Relaxed point defects in Ba2ScTaO6 (Fm-3m)

Each is one defect in a periodic cell, named by the atoms that it adds and removes. Nearby atoms may have rearranged, and its site needn't be the most stable one. Unless it was free, the lattice is the bulk crystal's, which may come from another functional.

One O vacancy (Ba12O35Sc6Ta6), relaxed in r2SCAN:
59
Lattice="8.2369 4.1184 -4.1184 4.1184 -8.2369 -4.1184 -16.4738 20.5922 4.1184" pbc="T T T"
O 8.253 0 -6.239
Ba 6.186 2.055 -6.184
O 8.249 -4.117 -6.115
O 4.169 -6.254 -4.119
Sc 4.136 -4.115 -4.119
O 4.138 -1.998 -4.12
O 2.135 -0.002 -4.128
Ta 4.13 0.002 -4.117
O 6.134 0.012 -4.116
O 4.131 1.997 -4.12
Ta 0.02 4.118 -4.118
O 2.006 4.119 -4.119
Sc 4.118 4.12 -4.12
O 6.224 4.12 -4.12
Ta 8.23 4.12 -4.12
O 0.008 6.118 -4.119
O 4.127 6.24 -4.117
Sc 0.017 8.236 -4.117
O 2.134 8.24 -4.109
O 0.016 10.357 -4.119
O -1.985 12.346 -4.121
Ba 2.073 -2.057 -2.058
Ba -2.051 2.064 -2.064
Ba 2.071 2.057 -2.057
O 0.011 4.119 -2.119
Ba -2.043 6.179 -2.058
Ba 2.073 6.181 -2.058
O -4.099 8.239 -2.12
Ba -6.162 10.295 -2.061
Ba -2.046 10.295 -2.062
O 0.008 12.354 -2.122
Ba -6.169 14.412 -2.056
Ba -2.047 14.419 -2.064
O -4.072 16.475 -2.137
Ba -6.17 18.539 -2.055
O 0.05 0.001 -1.983
O -4.12 4.119 -2.005
O 0.017 8.238 -2
O -4.11 12.356 -2
Ta -4.105 4.118 -0.002
O -2.104 4.098 -0.014
O -4.1 6.117 0.001
Ta -8.224 8.239 0.001
Sc -4.101 8.237 -0.003
O -6.222 8.251 0.021
O -8.238 10.241 -0.001
O -4.107 10.356 -0.001
Sc -8.202 12.355 0
O -6.103 12.354 0.001
O -8.234 14.471 -0.001
O -10.22 16.484 0.002
Ta -8.225 16.472 -0.002
O -6.222 16.471 -0.012
O -8.22 18.474 -0.001
Sc -8.22 20.591 0.001
O -8.19 22.729 -0.001
O -12.352 20.593 2.003
Ba -10.282 14.413 2.057
O -12.336 16.473 2.12
